Relaxed structures from a DFT study of an ordered monolayer of the carboxylic acid C19H38O2 (R-COOH → RCOO* + H*, R = octadecyl, H* on a surface anion) on bare monoclinic HfO2(-111)

They can include metastable forms, forms that only their symmetry keeps from distorting, and reference structures, such as a clean host or a free molecule. Many lattices were held, and may come from another functional. Learned potentials proposed many of the starting structures, and made any amorphous part.

A slab (38 C, 76 H, 12 Hf and 28 O atoms), relaxed in rev-vdW-DF2 with the first 12 atoms held:
154
Lattice="6.2653 3.6776 0 -5.6051 3.6776 0 0 0 54" pbc="T T F"
O -3.946 3.174 1
O 4.985 4.093 1.448
O -1.22 4.177 1.553
Hf -2.428 2.306 1.904
O 2.559 4.306 1.949
O 1.771 1.988 2.136
Hf 3.791 2.556 2.16
Hf 0.645 3.773 2.445
Hf -5.026 3.994 2.425
O 0.221 5.776 2.943
O -0.571 2.208 3.154
O -3.358 3.061 3.492
O 3.737 2.908 4.126
O 1.034 3.854 4.504
O 0.228 0.268 4.738
Hf -0.121 5.71 5.055
O -1.39 4.098 5.202
Hf -0.283 2.261 5.289
Hf -3.334 3.499 5.479
O -2.213 1.679 5.574
Hf 2.786 3.779 5.749
O 1.781 1.828 6.009
O 1.642 5.604 6.274
O 4.46 2.852 6.629
O -0.235 2.697 7.332
O -2.98 3.626 7.662
O 2.419 3.667 7.861
Hf 1.455 1.72 8.119
O 0.187 0.137 8.257
Hf 1.971 5.675 8.419
Hf 4.51 3.296 8.647
O 0.018 5.079 8.696
Hf -1.252 3.474 8.96
O -2.285 1.589 9.076
O -2.434 5.366 9.433
O 0.485 2.507 9.783
H -2.656 5.344 10.488
O 1.76 6.178 10.491
H 0.486 2.284 10.73
O 5.229 3.228 10.715
O -1.42 3.462 11.179
C 0.723 6.48 11.188
O -2.876 5.047 11.854
C -2.078 4.083 12.089
H 1.145 4.155 12.543
H 2.635 5.085 12.579
C 0.844 6.293 12.677
C 1.628 5.025 13.026
H -4.906 3.51 13.076
H -0.17 6.289 13.108
H -1.522 1.557 13.349
H -0.047 2.522 13.414
C -1.875 3.688 13.541
C -1.06 2.43 13.845
H -2.879 3.616 13.997
H -1.414 4.566 14.032
H 2.057 2.661 14.407
H 3.533 3.616 14.464
C 1.725 4.795 14.529
C 2.516 3.541 14.895
H 0.708 4.727 14.965
H 2.189 5.677 15.011
H 5.633 3.734 15.327
H 0.852 1.013 15.355
C -0.962 2.198 15.36
C -0.171 0.956 15.776
H -1.983 2.131 15.783
H -0.507 3.09 15.833
H -2.683 4.86 16.34
C 2.61 3.323 16.402
H -1.192 5.805 16.365
C 3.394 2.073 16.797
H 1.589 3.263 16.828
H 3.074 4.21 16.874
C -0.084 0.772 17.295
H -3.889 3.244 17.3
H 0.884 5.983 17.273
H -1.107 0.726 17.715
H 0.382 1.668 17.748
C 1.353 6.879 17.723
H -1.804 3.412 18.25
H -0.312 4.352 18.28
C -2.111 5.554 18.307
H 2.475 1.828 18.738
C -1.332 4.302 18.708
H 3.967 2.767 18.764
H 1.749 4.548 19.201
H 3.242 5.485 19.23
C 1.445 6.693 19.24
H -4.349 3.907 19.694
C 2.221 5.44 19.656
H 0.423 6.648 19.666
H -0.932 1.966 20.169
H 0.56 2.904 20.199
C -1.237 4.108 20.22
C -0.461 2.856 20.626
H -2.258 4.061 20.647
H -0.766 4.999 20.677
H 2.621 3.101 21.125
H 4.114 4.038 21.154
C 2.316 5.245 21.171
H -3.477 2.458 21.628
C 3.093 3.991 21.581
H 1.296 5.199 21.599
H -0.065 0.522 22.092
H 1.428 1.459 22.122
C -0.369 2.664 22.139
C 0.407 1.413 22.548
H -1.39 2.618 22.565
H 0.103 3.555 22.595
C 3.188 3.795 23.096
H -2.112 5.328 23.052
H -0.619 6.265 23.083
C 3.965 2.542 23.508
H 2.168 3.749 23.523
H 3.66 4.686 23.553
H -3.31 3.694 24.049
H 1.462 6.434 24.017
C 0.498 1.222 24.061
H -0.524 1.176 24.486
H 0.968 2.114 24.517
C -4.332 3.648 24.473
H -1.242 3.884 24.989
H 0.25 4.822 25.022
C -1.549 6.028 25.024
H 3.034 2.306 25.447
C -0.773 4.777 25.444
H 4.526 3.243 25.478
H 2.323 4.995 25.95
H -2.448 2.253 25.98
C -4.244 3.46 25.987
H -3.775 4.353 26.442
C 2.795 5.887 26.403
H 0.998 7.093 26.409
H -0.389 2.444 26.934
H 1.106 3.377 26.961
C -0.688 4.589 26.961
C 0.084 3.338 27.385
H -1.712 4.546 27.38
H -0.219 5.481 27.416
H 3.18 3.539 27.904
H 4.686 4.474 27.933
C 2.882 5.7 27.918
C 3.654 4.443 28.318
H 1.861 5.661 28.339
H -2.909 2.913 28.37
H 0.464 0.988 28.922
H 1.976 1.921 28.943
C 0.172 3.155 28.903
C 0.94 1.899 29.32
H -0.85 3.119 29.324
H 0.65 4.046 29.349
H 3.708 4.324 29.412
H 0.986 1.801 30.416

A slab (38 C, 76 H, 12 Hf and 28 O atoms), relaxed in rev-vdW-DF2 with the first 12 atoms held:
154
Lattice="6.2653 3.6776 0 -5.6051 3.6776 0 0 0 54" pbc="T T F"
O -3.946 3.174 1
O 4.985 4.093 1.448
O -1.22 4.177 1.553
Hf -2.428 2.306 1.904
O 2.559 4.306 1.949
O 1.771 1.988 2.136
Hf 3.791 2.556 2.16
Hf 0.645 3.773 2.445
Hf -5.026 3.994 2.425
O 0.221 5.776 2.943
O -0.571 2.208 3.154
O -3.358 3.061 3.492
O 3.727 2.894 4.122
O 1.032 3.837 4.506
O 0.241 0.282 4.738
Hf -0.118 5.707 5.039
O -1.386 4.1 5.235
Hf -0.28 2.26 5.316
O -2.22 1.68 5.545
Hf -3.336 3.495 5.484
Hf 2.786 3.787 5.738
O 1.797 1.822 6.072
O 1.624 5.607 6.255
O 4.491 2.895 6.59
O -0.273 2.654 7.366
O -2.986 3.477 7.686
O 2.481 3.748 7.85
Hf 1.457 1.709 8.172
O 0.2 0.133 8.344
Hf 1.935 5.685 8.427
Hf 4.483 3.186 8.607
O 0.018 5.083 8.579
Hf -1.26 3.584 8.984
O -2.37 5.364 9.212
O -2.307 1.543 9.357
O 0.51 2.613 9.792
H -2.266 1.565 10.341
O 1.646 5.95 10.518
H 0.767 2.367 10.704
O 5.183 3.173 10.694
O -1.649 3.451 11.101
C 0.63 6.351 11.201
O -3.389 4.719 11.841
C -2.415 3.977 12.039
H 0.946 4.04 12.618
H 2.462 4.933 12.624
C 0.708 6.186 12.688
H -5.033 3.401 13.076
C 1.454 4.911 13.071
H -0.318 6.208 13.091
H -1.769 1.475 13.341
H -0.256 2.376 13.315
C -2.034 3.63 13.486
C -1.253 2.344 13.789
H -1.466 4.501 13.866
H -2.976 3.64 14.062
H 1.833 2.579 14.473
H 3.337 3.493 14.486
C 1.565 4.721 14.575
C 2.327 3.452 14.939
H 0.555 4.691 15.028
H 2.066 5.599 15.025
H 0.663 0.889 15.304
C -1.111 2.138 15.309
H 5.413 3.662 15.312
C -0.355 0.875 15.739
H -0.612 3.023 15.748
H -2.122 2.118 15.763
C 2.45 3.25 16.444
H -2.893 4.782 16.378
H -1.382 5.693 16.38
C 3.209 1.985 16.826
H 1.438 3.221 16.894
H 2.947 4.129 16.895
C -0.255 0.712 17.262
H -4.085 3.145 17.281
H 0.67 5.916 17.27
H 0.236 1.603 17.697
H 4.991 4.373 17.694
C 1.158 6.807 17.706
H -2.004 3.326 18.275
H -0.499 4.245 18.296
C -2.281 5.47 18.334
C -1.518 4.21 18.73
H 2.31 1.762 18.777
H 3.816 2.678 18.781
H 1.533 4.485 19.205
H 3.035 5.405 19.228
C 1.251 6.634 19.227
H -4.53 3.846 19.672
C 2.014 5.374 19.654
H 0.231 6.605 19.656
H -1.134 1.876 20.19
H 0.366 2.802 20.221
C -1.421 4.019 20.24
C -0.656 2.763 20.647
H -2.441 3.983 20.67
H -0.941 4.907 20.693
H 2.398 3.038 21.132
H 3.897 3.964 21.159
C 2.108 5.185 21.171
C 2.876 3.926 21.586
H 1.088 5.149 21.6
H 2.588 6.073 21.624
H -0.282 0.43 22.117
H 1.219 1.355 22.146
C -0.567 2.575 22.159
C 0.197 1.319 22.571
H -1.589 2.539 22.584
H -0.089 3.463 22.613
C 2.97 3.731 23.102
H -2.345 5.26 23.06
H -0.846 6.187 23.091
C 3.738 2.471 23.515
H 1.949 3.692 23.53
H 3.449 4.617 23.559
H 1.238 6.344 24.043
C 0.285 1.133 24.084
H -3.53 3.596 24.074
H -0.737 1.094 24.509
H 0.761 2.023 24.538
C -4.552 3.556 24.498
C 3.828 2.278 25.031
H -1.479 3.81 24.997
H 0.017 4.742 25.032
H 2.806 2.238 25.455
H 4.301 3.169 25.486
C -1.007 4.701 25.452
H -2.673 2.16 26.007
C -4.466 3.37 26.012
H 2.097 4.904 25.975
C 2.57 5.796 26.429
H 0.776 7.005 26.433
H -3.996 4.262 26.466
H -0.625 2.368 26.946
H 0.87 3.3 26.974
C -0.924 4.513 26.969
C -0.153 3.261 27.396
H -1.948 4.471 27.388
H -0.454 5.405 27.425
H 2.953 3.448 27.928
C 2.656 5.609 27.944
H 4.458 4.383 27.956
C 3.427 4.352 28.343
H -3.136 2.821 28.395
H 1.634 5.57 28.363
H 0.225 0.914 28.939
C -0.068 3.08 28.914
H 1.736 1.847 28.96
C 0.699 1.826 29.335
H -1.09 3.045 29.333
H 0.409 3.972 29.361
H 3.483 4.231 29.437
H 0.744 1.73 30.431

A slab (38 C, 76 H, 12 Hf and 28 O atoms), relaxed in rev-vdW-DF2 with the first 12 atoms held:
154
Lattice="6.2653 3.6776 0 -5.6051 3.6776 0 0 0 54" pbc="T T F"
O -3.946 3.174 1
O 4.985 4.093 1.448
O -1.22 4.177 1.553
Hf -2.428 2.306 1.904
O 2.559 4.306 1.949
O 1.771 1.988 2.136
Hf 3.791 2.556 2.16
Hf 0.645 3.773 2.445
Hf -5.026 3.994 2.425
O 0.221 5.776 2.943
O -0.571 2.208 3.154
O -3.358 3.061 3.492
O 3.734 2.911 4.122
O 1.037 3.845 4.505
O 0.24 0.277 4.743
Hf -0.116 5.706 5.042
O -1.39 4.098 5.205
Hf -0.278 2.261 5.303
Hf -3.332 3.493 5.487
O -2.213 1.676 5.56
Hf 2.785 3.79 5.745
O 1.803 1.83 6.054
O 1.624 5.603 6.274
O 4.466 2.848 6.602
O -0.26 2.706 7.334
O -2.966 3.487 7.681
O 2.494 3.776 7.881
Hf 1.479 1.717 8.155
O 0.182 0.152 8.253
Hf 1.945 5.738 8.458
Hf 4.475 3.196 8.611
O 0.056 5.109 8.677
Hf -1.202 3.572 8.979
O -2.364 5.355 9.241
O -2.33 1.611 9.413
O 0.497 2.516 9.73
H -2.313 1.549 10.394
H 0.846 2.95 10.594
O 5.187 3.293 10.619
O 1.732 6.298 10.591
O -1.342 3.638 11.209
C 0.683 6.717 11.203
O 0.821 3.666 11.894
C -0.424 3.644 12.125
C 0.676 6.938 12.702
H 4.186 2.744 12.815
H 4.486 4.468 12.783
H 0.693 0.432 12.914
C 4.857 3.522 13.219
H 1.14 6.052 13.171
H -2.846 2.903 13.557
C -0.799 3.582 13.591
H -2.674 4.658 13.58
H -0.399 2.614 13.955
C -2.254 3.724 13.996
H -0.177 4.34 14.1
H 2.611 2.963 14.675
C 4.687 3.582 14.737
H 2.837 4.707 14.695
C 3.217 3.766 15.137
H -0.973 0.726 15.164
H -0.528 6.331 15.199
C -2.375 3.719 15.521
H 1.375 1.138 15.629
H -4.428 3.062 15.62
H -1.946 2.777 15.917
H -1.745 4.528 15.939
C -3.802 3.876 16.03
H 0.909 3.143 16.583
C 2.981 3.782 16.648
H 1.121 4.894 16.617
C 1.511 3.95 17.044
H 3.37 2.843 17.09
H 3.576 4.594 17.108
H -0.158 1.312 17.64
C -3.912 3.88 17.554
H 0.291 6.917 17.611
C 0.256 0.367 18.042
H -3.491 2.936 17.954
H -3.281 4.689 17.969
H -0.788 3.325 18.513
C 1.288 3.949 18.558
H -0.564 5.075 18.562
H 1.676 3.003 18.983
C -0.174 4.123 18.974
H 1.896 4.752 19.018
C 0.106 0.359 19.562
H -1.745 1.476 19.606
H 4.303 3.404 19.562
H 0.727 1.162 20.002
C 4.921 4.204 20.013
H 1.171 6.766 19.968
H -2.449 3.485 20.469
C -0.375 4.11 20.491
H -2.226 5.234 20.52
H 0.018 3.159 20.902
C -1.831 4.282 20.926
H 0.241 4.907 20.95
H 2.668 3.558 21.503
C 4.738 4.19 21.529
H 2.886 5.308 21.552
H 5.135 3.24 21.938
H -0.913 1.313 21.984
C 3.281 4.358 21.961
H -4.09 3.632 22.433
C -2.018 4.263 22.445
H 1.733 1.705 22.48
H -1.622 3.312 22.85
C -3.473 4.432 22.886
H -1.402 5.061 22.901
H 1.019 3.704 23.453
C 3.088 4.341 23.477
H 1.232 5.455 23.497
H 3.486 3.392 23.885
C 1.631 4.507 23.908
H 3.7 5.142 23.934
H -0.12 0.099 24.395
H 0.091 1.85 24.436
C -3.657 4.416 24.404
C 0.494 0.903 24.845
H -3.256 3.467 24.811
H 2.563 1.539 24.859
H -0.624 3.851 25.417
C 1.444 4.494 25.425
H -0.415 5.602 25.456
H 1.847 3.547 25.834
C -0.011 4.656 25.866
H 2.057 5.297 25.876
C 0.311 0.891 26.363
H -1.551 1.995 26.392
H 4.51 3.921 26.359
C -1.144 1.051 26.805
H 0.923 1.696 26.813
H -4.89 3.623 26.773
H -2.255 3.993 27.391
C -0.191 4.645 27.385
H -2.056 5.744 27.417
H 0.216 3.701 27.794
C -1.645 4.803 27.833
H 0.421 5.452 27.833
C -1.326 1.046 28.323
H 2.861 4.06 28.345
H -3.21 2.145 28.372
H 5.35 3.783 28.735
C 3.48 4.877 28.748
H -0.72 1.856 28.767
H 1.895 2.217 29.421
H -3.898 4.128 29.401
C -1.821 4.802 29.353
H -1.404 3.864 29.765
H 3.369 4.874 29.845
C -3.277 4.951 29.792
H -1.216 5.618 29.79
H -3.372 4.95 30.889

A slab (19 C, 38 H, 12 Hf and 26 O atoms), relaxed in rev-vdW-DF2 with the first 12 atoms held:
95
Lattice="6.2653 3.6776 0 -5.6051 3.6776 0 0 0 54" pbc="T T F"
O -3.946 3.174 1
O 4.985 4.093 1.448
O -1.22 4.177 1.553
Hf -2.428 2.306 1.904
O 2.559 4.306 1.949
O 1.771 1.988 2.136
Hf 3.791 2.556 2.16
Hf 0.645 3.773 2.445
Hf -5.026 3.994 2.425
O 0.221 5.776 2.943
O -0.571 2.208 3.154
O -3.358 3.061 3.492
O 3.732 2.903 4.126
O 1.034 3.855 4.503
O 0.228 0.273 4.74
Hf -0.109 5.703 5.029
O -1.39 4.1 5.202
Hf -0.288 2.262 5.314
Hf -3.339 3.506 5.489
O -2.219 1.674 5.58
Hf 2.759 3.787 5.744
O 1.78 1.822 6.044
O 1.624 5.615 6.288
O 4.478 2.856 6.597
O -0.22 2.748 7.339
O -2.987 3.58 7.653
O 2.404 3.687 7.828
Hf 1.484 1.726 8.192
O -5.384 3.804 8.421
Hf 4.502 3.224 8.538
Hf 2.037 5.678 8.461
Hf -1.262 3.544 8.944
O 0.102 5.119 8.876
O -2.202 1.501 9.02
O -2.347 5.401 9.282
O 0.453 2.568 9.827
O -3.992 2.643 10.527
H 0.38 2.175 10.714
O -1.889 3.222 11.061
H 2.363 3.636 11.205
C -2.939 2.53 11.257
H 1.427 1.396 12.177
C 2.276 4.088 12.21
H 1.267 4.537 12.246
H 4.35 4.747 12.382
C 3.333 5.18 12.365
C 1.316 1.919 13.148
H 0.321 2.408 13.143
H 3.397 2.504 13.17
H 0.874 6.739 13.192
H -3.041 2.031 13.331
C 2.406 2.988 13.262
C -5.372 3.529 14.197
H -3.26 4.034 14.224
H -0.196 4.641 14.212
C 1.368 0.875 14.264
H 2.371 3.434 14.276
H 5.53 4.055 14.304
H 1.34 1.385 15.247
H -1.217 2.53 15.223
C -0.156 5.104 15.218
H 1.953 5.583 15.165
H -1.12 5.634 15.345
C 0.989 6.117 15.267
C -1.18 2.991 16.231
H 0.927 3.483 16.157
C -0.04 4.008 16.277
H 3.996 4.099 16.253
H 1.016 6.59 16.268
H -2.146 3.517 16.358
H -0.103 1.354 17.152
C -1.062 1.892 17.286
H 2.981 1.98 17.291
H -0.006 4.472 17.283
C 4.05 4.566 17.257
H 3.092 5.105 17.39
H -0.476 6.616 18.188
H -1.007 2.356 18.291
C 3.021 2.46 18.289
C 4.168 3.471 18.317
H -3.674 3.587 18.332
H 2.058 2.992 18.407
H 4.215 3.938 19.32
C -3.613 4.045 19.34
H -1.505 4.527 19.25
H 1.57 5.138 19.347
C -2.469 5.059 19.366
H 1.03 0.894 19.491
H -2.506 2.42 20.232
C 1.652 5.602 20.345
H 3.174 1.864 20.362
C -3.471 2.938 20.386
H 0.685 6.084 20.564
H 1.797 4.792 21.078
H -3.413 3.395 21.391

A slab (19 C, 38 H, 12 Hf and 26 O atoms), relaxed in rev-vdW-DF2 with the first 12 atoms held:
95
Lattice="6.2653 3.6776 0 -5.6051 3.6776 0 0 0 54" pbc="T T F"
O -3.946 3.174 1
O 4.985 4.093 1.448
O -1.22 4.177 1.553
Hf -2.428 2.306 1.904
O 2.559 4.306 1.949
O 1.771 1.988 2.136
Hf 3.791 2.556 2.16
Hf 0.645 3.773 2.445
Hf -5.026 3.994 2.425
O 0.221 5.776 2.943
O -0.571 2.208 3.154
O -3.358 3.061 3.492
O 3.735 2.918 4.136
O 1.038 3.849 4.503
O 0.232 0.27 4.737
Hf -0.129 5.707 5.067
O -1.399 4.103 5.192
Hf -0.276 2.256 5.263
Hf -3.346 3.499 5.476
O -2.211 1.682 5.579
Hf 2.787 3.781 5.776
O 1.786 1.831 6.052
O 1.628 5.593 6.287
O 4.473 2.865 6.662
O -0.202 2.769 7.27
O -3.018 3.58 7.605
O 2.425 3.693 7.917
Hf 1.496 1.732 8.181
O 0.204 0.168 8.353
Hf 1.989 5.7 8.462
Hf 4.485 3.253 8.71
O 0.063 5.089 8.731
Hf -1.264 3.513 8.77
O -2.267 1.643 9.139
O -2.375 5.306 9.314
O 0.31 2.509 9.862
H -0.03 1.74 10.368
O 1.739 6.055 10.593
O 5.269 3.271 10.778
C 0.655 6.283 11.24
H -0.498 4.035 11.533
H -1.605 5.076 12.449
H -1.704 2.038 12.525
C -0.622 4.574 12.49
C 0.496 5.634 12.59
H 1.45 5.164 12.866
H 0.235 6.391 13.348
C -1.7 2.513 13.526
H 3.481 3.637 13.546
H -2.675 3.031 13.615
H 0.404 3.015 13.563
C -0.569 3.54 13.61
H -0.622 0.907 14.486
C -1.592 1.429 14.599
H 2.45 1.522 14.565
H -0.598 4.045 14.596
C 3.535 4.087 14.558
H 2.573 4.613 14.71
H -0.983 6.124 15.464
H -1.561 1.901 15.601
C 2.51 1.978 15.574
C 3.664 2.981 15.606
H -4.198 3.099 15.58
H 1.554 2.517 15.718
H -2.02 4.011 16.483
H 3.723 3.438 16.614
C -4.133 3.55 16.59
C -2.976 4.55 16.623
H 1.025 4.664 16.607
H 0.517 0.411 16.742
H 3.211 5.574 17.477
H 0.024 2.536 17.642
H -2.919 5.008 17.63
C 1.098 5.122 17.614
C 2.259 6.117 17.633
H 0.146 5.664 17.768
H 2.187 3.482 18.514
H -3.93 2.893 18.641
C 0.078 3.01 18.642
C 1.229 4.017 18.662
H 5.241 4.143 18.687
H -0.881 3.544 18.776
H 1.162 1.387 19.581
C -0.948 0.918 19.696
C 0.203 1.924 19.712
H 1.293 4.475 19.669
H -1.38 5.694 19.698
H -1.904 1.45 19.861
H 0.82 6.638 20.57
H 0.257 2.401 20.71
C 5.464 3.483 20.734
C -1.289 6.152 20.697
H 3.353 2.96 20.924
H -1.142 5.338 21.425
H 5.532 3.933 21.742

A slab (19 C, 38 H, 12 Hf and 26 O atoms), relaxed in rev-vdW-DF2 with the first 12 atoms held:
95
Lattice="6.2653 3.6776 0 -5.6051 3.6776 0 0 0 54" pbc="T T F"
O -3.946 3.174 1
O 4.985 4.093 1.448
O -1.22 4.177 1.553
Hf -2.428 2.306 1.904
O 2.559 4.306 1.949
O 1.771 1.988 2.136
Hf 3.791 2.556 2.16
Hf 0.645 3.773 2.445
Hf -5.026 3.994 2.425
O 0.221 5.776 2.943
O -0.571 2.208 3.154
O -3.358 3.061 3.492
O 3.733 2.914 4.135
O 1.038 3.85 4.505
O 0.232 0.27 4.737
Hf -0.128 5.708 5.067
O -1.395 4.1 5.197
Hf -0.277 2.256 5.267
Hf -3.345 3.499 5.475
O -2.212 1.68 5.571
Hf 2.788 3.782 5.777
O 1.783 1.832 6.049
O 1.631 5.598 6.287
O 4.469 2.856 6.656
O -0.223 2.738 7.288
O -3.011 3.586 7.603
O 2.427 3.696 7.915
Hf 1.497 1.725 8.169
O 0.189 0.177 8.332
Hf 1.989 5.713 8.462
Hf 4.486 3.246 8.706
O 0.074 5.081 8.729
Hf -1.263 3.507 8.791
O -2.267 1.64 9.133
O -2.378 5.305 9.325
O 0.387 2.561 9.854
H 0.92 3.098 10.471
O 1.834 6.348 10.554
O 5.255 3.239 10.738
C 0.855 6.95 11.141
H -1.019 1.806 11.714
H 1.463 0.952 12.139
C 0.507 0.442 12.354
H -1.418 4.117 12.55
C -0.607 1.444 12.669
H 0.774 3.07 13.073
H -4.886 3.448 13.208
H 4.822 4.61 13.173
C -0.154 2.64 13.503
H 3.534 2.726 13.528
C -1.228 3.727 13.571
H -2.184 3.276 13.901
H 0.095 5.327 14.183
H 0.115 2.318 14.528
C 3.668 2.302 14.544
C -0.871 4.887 14.497
H 2.836 4.958 14.543
H 2.693 1.853 14.818
H 4.992 3.848 15.286
C 4 3.422 15.531
H -0.705 4.495 15.521
H -4.106 3.543 15.575
C 2.961 4.542 15.564
H 1.975 4.123 15.841
H -1.954 2.411 16.252
C -2.94 1.99 16.532
H 4.103 2.991 16.547
H 0.844 2.111 16.616
C -3.974 3.113 16.589
H 1.305 6.371 16.868
H -2.617 4.651 17.282
H 3.457 5.244 17.547
C 0.968 1.675 17.627
C -3.602 4.23 17.564
H 0.201 4.357 17.642
H -0.019 1.251 17.894
H 2.322 3.202 18.347
C 1.33 2.787 18.611
H -3.466 3.799 18.577
C 0.303 3.918 18.655
H -0.487 6.583 18.681
H -0.692 3.504 18.907
H 1.653 5.44 19.39
H 1.443 2.356 19.625
C 0.66 5.024 19.648
H -1.8 1.501 19.701
C -0.366 6.156 19.697
H -1.357 5.745 19.973
H 0.342 0.322 20.39
C 5.616 3.597 20.669
H 0.768 4.584 20.659
C 4.59 4.731 20.702
H 3.602 4.364 21.023
H -1.374 1.858 21.392
H 0.128 6.851 21.684
